Relaxed crystal structures

NdBiO2Br2 (P4mm), relaxed in r2SCAN:
{"group": "P4mm", "cell": {"a": 3.975, "c": 8.182}, "sites": [["Nd", "1a", 0, 0, 0], ["Bi", "1b", 0.5, 0.5, 0.2987], ["O", "2c", 0.5, 0, 0.1524], ["Br", "1a", 0, 0, 0.4992], ["Br", "1b", 0.5, 0.5, 0.8149]]}

NdBiO2Br2 (P4/nmm), relaxed in r2SCAN:
{"group": "P4/nmm", "origin": 1, "cell": {"a": 3.97, "c": 16.783}, "sites": [["Nd", "2c", 0, 0.5, 0.1773], ["Bi", "2c", 0, 0.5, 0.6771], ["O", "4f", 0, 0, 0.2494], ["Br", "2c", 0, 0.5, 0.9187], ["Br", "2c", 0, 0.5, 0.4166]]}

NdBiTe (P4/nmm), relaxed in r2SCAN:
{"group": "P4/nmm", "origin": 2, "cell": {"a": 4.446, "c": 9.649}, "sites": [["Nd", "2c", 0.25, 0.25, 0.2841], ["Bi", "2a", 0.75, 0.25, 0], ["Te", "2c", 0.25, 0.25, 0.6253]]}

NdBiO2Cl2 (P4mm), relaxed in r2SCAN:
{"group": "P4mm", "cell": {"a": 3.973, "c": 7.089}, "sites": [["Nd", "1a", 0, 0, 0], ["Bi", "1b", 0.5, 0.5, 0.3464], ["O", "2c", 0.5, 0, 0.1842], ["Cl", "1a", 0, 0, 0.5661], ["Cl", "1b", 0.5, 0.5, 0.8383]]}

NdBiO2Cl2 (P4/nmm), relaxed in r2SCAN:
{"group": "P4/nmm", "origin": 1, "cell": {"a": 3.974, "c": 14.273}, "sites": [["Nd", "2c", 0, 0.5, 0.1584], ["Bi", "2c", 0, 0.5, 0.6705], ["O", "4f", 0, 0, 0.2432], ["Cl", "2c", 0, 0.5, 0.9361], ["Cl", "2c", 0, 0.5, 0.4229]]}
